Relaxed point defects in Cu2Al2TeS3 (C2)

Each is one defect in a periodic cell, named by the atoms that it adds and removes. Nearby atoms may have rearranged, and its site needn't be the most stable one. Unless it was free, the lattice is the bulk crystal's, which may come from another functional.

One interstitial N atom (Al24Cu24NS36Te12, charge +1), relaxed in r2SCAN:
97
Lattice="1.2068 8.2144 9.8541 -1.2068 8.2144 -9.8541 -12.075 5.4763 -0.008" pbc="T T T"
S -4.855 9.752 -8.587
S -10.901 12.436 -8.545
S -2.419 6.974 -7.393
S -8.426 9.731 -7.332
Al -4.226 11.182 -6.91
Al -10.354 13.839 -6.822
S -5.995 12.443 -6.193
S -12.064 15.216 -6.203
Cu -1.637 8.212 -5.611
Cu -7.62 10.911 -5.482
Te -3.611 9.674 -4.917
Te -9.652 12.348 -4.86
Cu -5.619 13.726 -4.283
Cu -5.634 8.284 -4.199
Cu -11.662 10.924 -4.228
Cu -11.662 16.44 -4.247
S -1.222 6.987 -3.658
S -7.287 15.234 -3.668
S -1.238 12.497 -3.648
S -7.185 9.838 -3.428
Al -2.932 5.614 -3.043
Al -3.001 11.217 -2.956
Al -8.978 8.525 -2.936
Al -9.033 13.946 -2.938
S -4.782 6.844 -2.59
S -4.786 12.522 -2.495
S -10.883 15.191 -2.471
S -10.848 9.702 -2.44
Al -0.599 2.954 -1.989
Al -6.635 5.638 -2.024
Al -0.624 8.443 -1.981
Al -0.631 13.958 -1.982
Al -6.668 16.682 -1.997
Al -6.54 11.343 -1.683
S -2.379 4.22 -1.317
S -8.431 6.942 -1.309
S -2.428 9.707 -1.282
S -2.37 15.277 -1.317
S -8.426 17.958 -1.279
S -8.438 12.539 -1.239
Cu -3.79 7.883 -0.772
Cu -4.057 2.707 -0.729
Cu -10.05 10.954 -0.684
Cu -4.009 13.772 -0.716
Cu -10.088 16.439 -0.688
Cu -10.07 5.463 -0.638
Te -6.056 8.822 -0.095
Te -6.035 4.174 -0.002
Te -12.067 6.923 -0.002
N -6.025 10.806 -0.001
Te -12.048 12.412 0
Te -0.022 12.413 -0.021
Te -6.031 15.177 -0.004
Cu -1.988 5.484 0.616
Cu -2.014 10.965 0.656
Cu -8.054 13.762 0.704
Cu -2 16.436 0.682
Cu -8.021 19.139 0.711
Cu -8.249 7.913 0.785
S -3.634 12.541 1.228
S -3.635 6.935 1.307
S -9.641 9.715 1.272
S -9.699 15.265 1.3
Al -5.523 11.34 1.68
Al -5.443 5.649 2.01
Al -11.442 8.453 1.97
Al -11.44 13.952 1.976
Al -5.403 16.686 1.989
Al -11.477 19.382 1.973
S -1.199 4.248 2.44
S -1.216 9.715 2.422
S -7.283 12.518 2.486
S -7.293 6.847 2.588
Al -3.079 8.526 2.916
Al -3.053 13.946 2.93
Al -9.066 11.214 2.954
Al -9.067 16.694 2.973
S -4.898 9.811 3.385
S -10.839 12.485 3.636
S -4.791 15.241 3.663
S -10.844 17.956 3.65
Cu -0.435 5.494 4.238
Cu -6.446 8.281 4.206
Cu -0.403 10.932 4.213
Cu -6.456 13.724 4.269
Te -2.427 12.341 4.844
Te -2.435 6.974 4.868
Te -8.463 9.672 4.921
Te -8.431 15.19 4.967
Cu -4.456 10.896 5.449
Cu -10.421 13.696 5.598
S -0.007 9.742 6.187
S -6.068 12.436 6.174
Al -1.793 8.484 6.858
Al -7.835 11.179 6.9
S -3.646 9.725 7.311
S -9.644 12.461 7.395

One interstitial B atom (Al12BCu12S18Te6, charge +3), loosely relaxed in r2SCAN:
49
Lattice="3.6222 -8.2144 4.9291 3.6222 8.2144 4.9291 -4.8307 0 9.8501" pbc="T T T"
S 1.194 -3.919 3.665
S 1.313 1.491 3.751
Cu -0.429 0.068 4.215
Te 3.628 4.226 4.947
Cu 1.677 -2.738 5.586
Cu 1.62 2.818 5.648
S 0.026 -1.206 6.118
Al 4.261 0.312 6.891
Al 4.244 5.75 6.911
Al 3.719 -5.784 7.091
S 2.392 -4.022 7.373
S 2.408 1.531 7.355
S 2.441 7.034 7.373
Al 0.589 5.82 7.707
Al 0.626 0.22 7.806
Al 0.501 -5.18 7.899
S -1.145 1.536 8.391
S -1.222 -3.881 8.599
S 4.726 -1.115 8.631
Cu 3.153 -2.733 9.112
Cu 3.332 2.628 9.095
Cu -2.489 0.413 9.736
Te 1.201 -6.71 9.838
Te 1.171 -1.274 9.804
Te 1.092 4.217 9.781
Cu -0.659 2.266 10.428
Cu -0.745 -2.765 10.606
Cu 5.217 0.085 10.569
B -0.749 5.147 10.735
S 3.595 -3.897 11.063
S 3.57 1.621 11.109
S -2.385 -1.249 11.202
S -2.307 4.294 11.159
Al 1.815 0.303 11.704
Al 1.812 -5.128 11.753
Al 1.988 5.707 11.792
S -0.238 6.605 11.798
S 0.048 -3.901 12.429
S 0.018 1.505 12.386
Al -1.824 -5.13 12.809
Al -1.776 0.185 12.861
Al -2.061 5.757 12.987
S 2.511 -1.088 13.372
Cu 0.791 2.79 14.114
Cu 1.108 -2.592 14.273
Te -1.177 -6.835 14.666
Te -1.101 -1.313 14.838
Cu 2.76 0.177 15.349
S 1.179 1.624 16.077

One interstitial B atom (Al12BCu12S18Te6, charge +1), loosely relaxed in r2SCAN:
49
Lattice="3.6222 -8.2144 4.9291 3.6222 8.2144 4.9291 -4.8307 0 9.8501" pbc="T T T"
S 1.246 -3.902 3.65
S 1.243 1.43 3.722
Cu -0.426 -0.08 4.286
Te 3.599 -6.828 4.926
Cu 1.721 2.83 5.548
Cu 1.732 -2.829 5.638
S 0.126 -1.247 6.203
Al 4.224 5.693 6.827
Al 4.222 -5.386 6.955
Al 4.262 0.35 7.042
S 2.464 -4.039 7.44
S 2.413 1.575 7.378
S 2.383 6.928 7.425
Al 0.597 -5.256 7.904
Al 0.645 0.243 7.871
Al 0.638 5.597 7.93
S -1.13 -3.954 8.592
S 4.856 -1.196 8.563
S -1.117 1.503 8.564
Cu 3.248 -2.747 9.184
Cu 3.234 2.76 9.189
Cu -2.749 0.034 9.279
Te 1.184 -6.824 9.86
Te 1.249 -1.286 9.851
Te 1.215 4.172 9.943
Cu -0.758 -2.718 10.53
Cu -0.738 2.603 10.546
Cu 5.224 -0.064 10.567
S -2.443 4.004 11.146
S 3.595 -3.969 11.155
S -2.402 -1.237 11.182
S 3.612 1.507 11.156
Al 1.868 -5.301 11.821
Al 1.794 0.3 11.771
Al 1.956 5.74 11.859
S 0.009 -4.045 12.271
S 0.013 1.501 12.392
S 0.221 7.03 12.396
Al -1.817 0.238 12.792
Al -1.846 -5.218 12.87
S 2.35 -1.26 13.512
Cu 0.75 -3.07 14.143
Cu 0.72 2.883 14.121
Te -1.265 4.387 14.579
Te -1.054 -1.233 14.843
B 1.313 -1.403 15.208
Cu 2.707 0.073 15.602
S 1.119 1.661 16.072
Al 1.774 -2.225 17.243

One interstitial B atom (Al12BCu12S18Te6, charge -1), loosely relaxed in r2SCAN:
49
Lattice="3.6222 -8.2144 4.9291 3.6222 8.2144 4.9291 -4.8307 0 9.8501" pbc="T T T"
S 1.191 -3.935 3.626
S 1.179 1.582 3.642
Cu -0.465 0.068 4.274
Te 3.487 4.349 4.886
Te 3.452 -6.754 5.001
Te 3.587 -1.257 5.026
Cu 1.553 -2.741 5.579
Cu 1.544 2.83 5.602
S -0.035 -1.186 6.205
Al 4.19 -5.094 6.88
Al 4.185 5.738 6.911
Al 4.223 0.369 6.963
S 2.111 -4.083 7.316
S 2.359 1.568 7.377
S 2.35 6.976 7.476
Cu 4.006 -2.882 7.875
Al 0.636 0.178 7.907
Al 0.333 -5.216 7.964
Al 0.511 5.708 7.952
S -1.139 1.418 8.529
S -1.343 -3.87 8.669
S 4.792 -0.919 8.717
Cu 3.167 2.744 9.187
Cu -2.888 0.126 9.343
Te 1.321 -1.381 9.827
Te 1.14 -6.708 9.888
Te 1.252 4.274 9.94
Cu -0.373 2.424 10.432
S -2.313 3.559 10.515
Cu -0.772 -2.649 10.574
Cu 5.096 0.1 10.772
S -2.472 -1.191 11.204
S 3.405 1.551 11.221
S 3.52 -3.937 11.256
Al 1.82 -5.237 11.897
Al 1.753 0.127 11.851
Al 1.822 5.808 11.909
S -0.056 -3.985 12.332
S -0.024 1.424 12.408
S 0.108 7.179 12.404
Al -1.88 -5.234 12.837
Al -1.919 0.262 12.865
S 2.365 -1.246 13.59
Cu 0.61 2.833 14.124
Cu 0.663 -2.826 14.276
Cu 2.786 0.037 15.508
S 1.132 1.604 16.04
B 0.765 -3.351 16.532
Al 1.791 -2.092 17.762

One interstitial B atom (Al12BCu12S18Te6, charge -3), loosely relaxed in r2SCAN:
49
Lattice="3.6222 -8.2144 4.9291 3.6222 8.2144 4.9291 -4.8307 0 9.8501" pbc="T T T"
S 1.222 1.759 3.518
Cu -0.338 0.21 4.162
Te 3.717 -6.473 5.113
Cu 1.55 -2.715 5.336
Cu 1.713 2.627 5.597
S -0.062 -1.196 6.103
S 0.007 4.161 6.276
Al 4.272 5.641 6.823
Al 4.265 -0.249 7.002
S 2.035 -3.941 7.168
S 2.448 1.304 7.294
Al 4.341 -4.125 7.368
S 2.502 6.89 7.517
Al 0.416 -5.222 7.842
Al 0.602 0.154 7.81
B 4.834 -2.021 7.929
Al 0.614 5.683 7.871
S 4.807 4.125 8.436
S -1.172 1.432 8.474
Cu -3.005 0.112 9.132
Cu 3.158 2.584 9.07
Cu 3.533 -2.811 9.336
S 4.476 -0.678 9.274
Te 1.177 -6.739 9.784
Te 1.125 -1.433 9.791
Te 1.259 4.141 9.818
Cu -0.701 2.566 10.417
Cu -0.916 -2.754 10.496
S -2.235 4.17 10.877
S -2.536 -1.185 11.027
Cu 5.526 0.301 10.973
S 3.486 1.525 11.173
Al 1.787 0.133 11.725
Al 1.795 -5.278 11.81
Al 1.876 5.692 11.788
S -0.091 -4.097 12.216
S -0.004 1.417 12.26
S 0.101 6.977 12.257
Al -1.705 5.628 12.567
Al -1.984 0.333 12.678
Al -1.879 -5.457 12.808
S 2.436 -1.281 13.415
S 2.279 4.215 13.493
Cu 0.72 -2.797 13.979
Cu 0.72 2.514 14.178
Te -1.299 -1.269 14.532
Te -1.147 4.144 14.716
Cu 2.852 -0.069 15.383
S 1.118 1.273 16.107

One interstitial B atom (Al12BCu12S18Te6, charge -2, atomic moments summing to 0.5 μB), loosely relaxed in r2SCAN:
49
Lattice="3.6222 -8.2144 4.9291 3.6222 8.2144 4.9291 -4.8307 0 9.8501" pbc="T T T"
S 1.177 -3.944 3.632
S 1.14 1.646 3.621
Cu -0.484 0.109 4.285
Te 3.489 4.345 4.916
Te 3.439 -6.754 4.99
Te 3.55 -1.224 4.963
Cu 1.545 -2.731 5.567
Cu 1.543 2.824 5.617
S -0.045 -1.191 6.194
Al 4.24 -5.048 6.82
Al 4.224 0.327 6.928
Al 4.189 5.748 6.926
S 2.103 -4.081 7.296
S 2.372 1.548 7.388
S 2.348 6.987 7.493
Cu 4.02 -2.855 7.764
Al 0.656 0.149 7.904
Al 0.35 -5.208 7.988
Al 0.521 5.703 7.982
S -1.11 1.367 8.55
S -1.343 -3.866 8.679
S 4.807 -0.945 8.687
Cu 3.166 2.729 9.208
Cu -2.899 0.116 9.324
Te 1.335 -1.391 9.845
Te 1.148 -6.662 9.946
Te 1.246 4.247 9.962
S -2.291 3.486 10.409
Cu -0.368 2.357 10.481
Cu -0.796 -2.619 10.577
Cu 5.098 0.079 10.746
S -2.491 -1.161 11.213
S 3.421 1.542 11.245
S 3.511 -3.962 11.32
Al 1.759 0.127 11.859
Al 1.818 5.801 11.91
Al 1.788 -5.214 12.024
S -0.099 -3.948 12.335
S 0.086 7.137 12.415
S -0.004 1.405 12.453
Al -1.889 -5.229 12.836
Al -1.968 0.321 12.878
S 2.401 -1.22 13.601
Cu 0.612 2.837 14.151
Cu 0.747 -2.732 14.279
Cu 2.812 0.05 15.529
S 1.133 1.594 16.044
B 0.751 -3.335 16.385
Al 1.764 -2.202 17.703

One interstitial B atom (Al12BCu12S18Te6, atomic moments summing to 0.6 μB), loosely relaxed in r2SCAN:
49
Lattice="3.6222 -8.2144 4.9291 3.6222 8.2144 4.9291 -4.8307 0 9.8501" pbc="T T T"
S 1.231 -3.938 3.519
S 1.399 1.436 3.699
Cu -0.376 0.048 4.126
Te 3.575 4.217 4.884
Te 3.681 -6.625 5.021
Cu 1.389 -2.333 5.166
Cu 1.664 2.712 5.643
S -0.169 -0.998 6.187
S 0.058 4.255 6.319
Al 4.282 5.742 6.811
Al 4.309 0.269 6.898
Al 4.552 -5.203 7.039
S 1.55 -3.718 6.978
S 2.455 6.985 7.35
S 2.467 1.487 7.4
B 3.075 -3.97 7.815
Al 0.234 -5.255 7.855
Al 0.616 0.271 7.9
Al 0.65 5.739 7.938
S 5.003 -1.094 8.589
S -1.138 1.56 8.588
Cu -2.838 0.083 9.179
Cu 3.253 2.729 9.154
Cu 3.55 -2.741 9.267
Te 1.28 -6.623 9.748
Te 1.295 -1.386 9.77
Te 1.328 4.239 9.891
Cu -0.752 -2.739 10.501
Cu -0.626 2.718 10.524
Cu 5.322 0.095 10.565
S -2.389 -1.207 11.087
S 3.535 1.458 11.107
S -2.222 4.293 11.092
Al 1.877 -5.216 11.835
Al 1.836 0.122 11.774
Al 1.828 5.791 11.873
S 0.042 -3.972 12.294
S 0.05 1.418 12.288
S 0.025 7.078 12.304
Al -1.783 -5.211 12.821
Al -1.741 0.148 12.81
Al -1.761 5.773 12.761
S 2.494 -1.209 13.519
S 2.208 4.286 13.564
Cu 0.877 -2.778 14.077
Cu 0.667 2.654 14.112
Te -1.124 -1.337 14.817
Cu 2.931 0.097 15.415
S 1.233 1.555 16.068

One interstitial B atom (Al12BCu12S18Te6, charge +2, atomic moments summing to 0.7 μB), loosely relaxed in r2SCAN:
49
Lattice="3.6222 -8.2144 4.9291 3.6222 8.2144 4.9291 -4.8307 0 9.8501" pbc="T T T"
S 1.244 -3.905 3.681
S 1.249 1.453 3.737
Cu -0.435 -0.019 4.283
Te 3.662 4.218 5.002
Cu 1.701 -2.706 5.626
Cu 1.623 2.791 5.605
S -0.019 -1.231 6.199
Al 4.278 0.261 6.89
Al 4.258 5.774 6.948
Al 4.089 -5.482 6.977
S 2.421 1.484 7.322
S 2.418 -4.017 7.395
S 2.423 7.016 7.402
Al 0.603 0.24 7.848
Al 0.544 5.82 7.763
Al 0.564 -5.215 7.916
S -1.078 1.636 8.541
S -1.2 -3.924 8.604
S 4.749 -1.138 8.649
Cu 3.333 2.655 9.042
Cu 3.156 -2.735 9.141
Cu -2.509 0.46 9.727
Te 1.27 4.171 9.72
Te 1.175 -1.26 9.819
Te 1.216 -6.748 9.884
B -0.946 5.017 10.418
Cu -0.763 -2.74 10.573
Cu 5.203 0.047 10.597
Cu -0.765 2.874 10.571
S 3.597 -3.907 11.097
S 3.608 1.642 11.088
S -2.383 -1.213 11.205
S -0.349 6.399 11.639
Al 1.824 0.374 11.677
Al 1.839 -5.168 11.8
Al 1.917 5.641 11.793
S -0.011 1.554 12.317
S 0.032 -3.937 12.369
Al -1.82 -5.179 12.819
Al -1.779 0.224 12.883
Al -2.065 5.686 13.016
S 2.502 -0.998 13.334
Cu 1.127 -2.706 14.069
Cu 0.795 2.748 14.101
Te -1.211 -6.836 14.709
Te -1.055 -1.332 14.801
Cu 2.775 0.125 15.378
S 1.181 1.589 16.08
S 1.046 -4.047 16.278

One interstitial Cl atom (Al12ClCu12S18Te6, charge -1), loosely relaxed in r2SCAN:
49
Lattice="3.6222 -8.2144 4.9291 3.6222 8.2144 4.9291 -4.8307 0 9.8501" pbc="T T T"
S 1.187 -4.03 3.663
S 1.18 1.506 3.697
Cu -0.487 -0.005 4.228
Te 3.418 -6.756 4.931
Te 3.585 4.244 4.925
Cu 1.692 -2.809 5.568
Cu 1.59 2.775 5.568
S 0.008 -1.316 6.061
Al 4.253 0.253 6.832
Al 4.38 -5.302 6.861
Al 4.166 5.642 6.978
S 2.498 -4.002 7.344
S 2.422 1.488 7.291
S 2.344 6.925 7.398
Al 0.597 -5.169 7.727
Al 0.588 0.21 7.664
Al 0.506 5.674 7.836
S -1.172 1.423 8.026
S -1.096 -3.841 8.492
S 4.772 -1.116 8.589
Cu 3.072 -2.626 9.09
Cu 3.128 2.697 9.095
Cu -3.211 -0.285 9.337
Te 1.116 -6.722 9.66
Te 1.096 -1.155 9.829
Te 1.125 4.126 9.809
Cu -0.794 -2.779 10.558
Cu 5.125 -0.028 10.609
Cl -1.95 1.53 10.759
S 3.58 -3.866 10.995
S 3.537 1.567 11.056
S -2.514 -1.407 11.232
Cu -0.532 3.259 11.467
Al 1.851 -5.211 11.585
Al 1.816 5.724 11.725
Al 1.851 0.284 11.844
S 0.028 -4.019 12.306
S -0.004 6.993 12.267
Al -1.83 0.369 12.681
Al -1.837 -5.231 12.8
S 0.251 1.495 12.776
Al -1.883 5.871 12.879
S 2.43 -1.237 13.463
Cu 0.739 -2.71 14.058
Cu 0.946 3.012 14.331
Te -1.248 -1.238 14.692
Cu 2.833 -0.003 15.413
S 1.129 -3.701 16.144
S 1.218 1.53 16.095

One interstitial Cl atom (Al12ClCu12S18Te6, charge +1), loosely relaxed in r2SCAN:
49
Lattice="3.6222 -8.2144 4.9291 3.6222 8.2144 4.9291 -4.8307 0 9.8501" pbc="T T T"
S 1.343 -3.787 3.548
S 1.132 1.548 3.669
Cu -0.452 -0.018 4.294
Te 3.578 -6.729 4.904
Te 3.565 -1.307 4.942
Te 3.597 4.263 4.929
Cu 1.595 2.84 5.546
Cu 1.594 -2.763 5.663
S -0.085 -1.291 6.23
Al 4.252 5.841 6.832
Al 4.187 -5.234 6.917
Al 4.253 0.23 6.869
S 2.317 1.384 7.157
S 2.378 -3.963 7.439
S 2.359 6.995 7.44
Al 0.485 0.227 7.868
Al 0.628 -5.174 8.176
Cu 3.276 3.039 8.207
S 4.854 -1.162 8.584
S -1.181 1.584 8.628
S -1.135 -3.922 8.875
Cu 3.165 -2.642 9.142
Cu -2.881 0.025 9.06
Cl 0.171 4.86 9.514
Te 1.216 -1.142 9.893
Te 1.23 -6.792 10.022
Te 2.047 3.294 10.369
Cu 5.238 0.023 10.569
Cu -0.755 -2.566 10.71
Cu -1.113 2.55 10.694
S 3.558 -3.884 11.073
S -2.464 -1.079 11.1
S 3.636 1.568 11.427
Al 1.856 -5.173 11.894
Al 1.681 0.42 11.869
Al 1.949 5.495 11.958
S 0.076 6.834 12.271
S 0.029 -3.941 12.367
S -0.153 1.566 12.472
Al 3.988 -2.249 12.564
Al -1.812 -5.2 12.762
Al -1.854 5.743 12.789
Al -1.945 0.254 12.881
S 2.292 -1.024 13.463
Cu 0.754 -2.651 14.109
Cu 0.779 2.793 14.199
Cu 2.822 -0.032 15.523
S 1.086 -3.923 16.079
S 1.188 1.514 16.072

One interstitial Cl atom (Al12ClCu12S18Te6, charge +3), loosely relaxed in r2SCAN:
49
Lattice="3.6222 -8.2144 4.9291 3.6222 8.2144 4.9291 -4.8307 0 9.8501" pbc="T T T"
S 1.373 -3.747 3.541
S 1.121 1.55 3.673
Cu -0.478 -0.008 4.314
Te 3.597 -6.696 4.902
Te 3.604 -1.294 4.936
Te 3.627 4.27 4.935
Cu 1.642 2.813 5.529
Cu 1.628 -2.691 5.668
S -0.084 -1.274 6.217
Al 4.28 5.881 6.818
Al 4.182 -5.209 6.918
Al 4.304 0.229 6.882
S 2.345 1.369 7.141
S 2.376 -3.923 7.442
S 2.381 7.029 7.419
Al 0.489 0.232 7.875
Cu 3.363 3.041 8.122
Al 0.632 -5.157 8.155
S 4.87 -1.138 8.608
S -1.164 1.598 8.627
S -1.145 -3.911 8.853
Cu -2.88 0.069 9.042
Cu 3.19 -2.618 9.148
Cl 0.207 4.852 9.513
Te 1.229 -1.153 9.878
Te 1.219 -6.78 10.026
Te 2.107 3.251 10.323
Cu 5.258 0.084 10.564
Cu -0.757 -2.545 10.687
Cu -1.032 2.605 10.668
S 3.621 -3.874 11.051
S -2.439 -1.042 11.071
S 3.654 1.566 11.418
Al 1.911 -5.15 11.891
Al 1.691 0.406 11.873
Al 1.946 5.497 11.922
S 0.076 -3.905 12.341
S 0.087 6.848 12.276
S -0.127 1.6 12.464
Al 4.028 -2.248 12.567
Al -1.766 -5.17 12.758
Al -1.853 5.768 12.799
Al -1.921 0.284 12.851
S 2.325 -1.022 13.464
Cu 0.775 -2.674 14.132
Cu 0.785 2.803 14.201
Cu 2.843 -0.033 15.536
S 1.105 -3.909 16.103
S 1.224 1.541 16.06

One interstitial Cl atom (Al12ClCu12S18Te6, atomic moments summing to 0.9 μB), loosely relaxed in r2SCAN:
49
Lattice="3.6222 -8.2144 4.9291 3.6222 8.2144 4.9291 -4.8307 0 9.8501" pbc="T T T"
S 1.174 -4.019 3.649
S 1.172 1.495 3.685
Cu -0.492 -0.016 4.219
Te 3.442 -6.757 4.921
Te 3.559 4.237 4.907
Cu 1.679 -2.825 5.572
Cu 1.569 2.752 5.566
S 0.012 -1.317 6.061
Al 4.24 0.262 6.827
Al 4.335 -5.277 6.883
Al 4.179 5.655 6.948
S 2.41 1.495 7.302
S 2.481 -3.993 7.363
S 2.342 6.906 7.401
Al 0.584 -5.174 7.746
Al 0.612 0.176 7.678
Al 0.503 5.657 7.855
S -1.178 1.381 8.039
S -1.115 -3.853 8.512
S 4.76 -1.112 8.583
Cu 3.095 -2.641 9.123
Cu 3.12 2.703 9.105
Cu -2.911 0.041 9.171
Te 1.116 -6.738 9.669
Te 1.11 -1.185 9.838
Te 1.115 4.128 9.849
Cu -0.8 -2.781 10.574
Cu 5.15 -0.035 10.594
Cl -1.966 1.568 10.781
S 3.569 -3.9 11.029
S 3.564 1.562 11.053
S -2.514 -1.373 11.162
Cu -0.569 3.222 11.506
Al 1.819 -5.228 11.594
Al 1.887 0.257 11.829
Al 1.83 5.738 11.75
S 0.014 -4.025 12.317
S 0 7.015 12.295
Al -1.855 0.312 12.693
S 0.238 1.444 12.745
Al -1.86 -5.225 12.787
Al -1.892 5.89 12.884
S 2.432 -1.241 13.478
Cu 0.739 -2.711 14.064
Cu 0.893 2.978 14.276
Te -1.255 -1.26 14.706
Cu 2.827 0.001 15.43
S 1.134 -3.696 16.138
S 1.202 1.537 16.073

One interstitial Cl atom (Al12ClCu12S18Te6, charge +2, atomic moments summing to 0.8 μB), loosely relaxed in r2SCAN:
49
Lattice="3.6222 -8.2144 4.9291 3.6222 8.2144 4.9291 -4.8307 0 9.8501" pbc="T T T"
S 1.345 -3.772 3.548
S 1.116 1.545 3.674
Cu -0.481 -0.01 4.308
Te 3.579 -6.722 4.909
Te 3.568 -1.305 4.948
Te 3.6 4.257 4.938
Cu 1.607 2.815 5.544
Cu 1.596 -2.736 5.668
S -0.095 -1.285 6.225
Al 4.254 5.854 6.825
Al 4.174 -5.227 6.916
Al 4.275 0.22 6.887
S 2.321 1.362 7.153
S 2.366 -3.953 7.442
S 2.361 7.004 7.437
Al 0.473 0.221 7.882
Al 0.619 -5.174 8.163
Cu 3.314 3.024 8.168
S 4.853 -1.163 8.602
S -1.183 1.588 8.632
S -1.151 -3.926 8.86
Cu 3.166 -2.642 9.148
Cu -2.888 0.038 9.052
Cl 0.194 4.856 9.519
Te 1.211 -1.157 9.884
Te 1.207 -6.786 10.031
Te 2.07 3.254 10.35
Cu 5.239 0.041 10.574
Cu -0.769 -2.566 10.693
Cu -1.099 2.564 10.689
S 3.578 -3.888 11.07
S -2.465 -1.069 11.091
S 3.634 1.552 11.426
Al 1.872 -5.163 11.901
Al 1.672 0.401 11.872
Al 1.936 5.491 11.938
S 0.071 6.833 12.276
S 0.033 -3.93 12.355
S -0.15 1.575 12.471
Al 3.998 -2.254 12.566
Al -1.802 -5.196 12.772
Al -1.861 5.748 12.8
Al -1.944 0.265 12.865
S 2.295 -1.034 13.469
Cu 0.748 -2.671 14.12
Cu 0.771 2.792 14.202
Cu 2.818 -0.036 15.532
S 1.086 -3.919 16.094
S 1.192 1.525 16.071
